Relaxed surfaces of SnNiCu2 (Pmmn)

Miller indices refer to the conventional cell with roughly a = 4.2 Å, b = 5.3 Å, c = 4.7 Å. A slab's termination, or an adsorbate's site, needn't be the most stable one. Unless it was free, the lattice is the bulk crystal's, which may come from another functional.

A (100) slab (8 Cu, 4 Ni and 4 Sn atoms), relaxed in RPBE:
16
Lattice="4.9029 0 0 0 5.3599 0 0 0 20.8501" pbc="T T F"
Sn 1.698 1.34 6.892
Cu 4.179 2.71 7.17
Cu 4.179 5.33 7.17
Ni 1.631 4.02 7.266
Cu 0.719 0.032 9.321
Ni 3.25 1.34 9.262
Cu 0.719 2.648 9.321
Sn 3.155 4.02 9.366
Sn 1.748 1.34 11.485
Cu 4.184 2.712 11.529
Cu 4.184 5.328 11.529
Ni 1.653 4.02 11.588
Ni 3.272 1.34 13.584
Cu 0.724 0.03 13.68
Cu 0.724 2.65 13.68
Sn 3.205 4.02 13.958
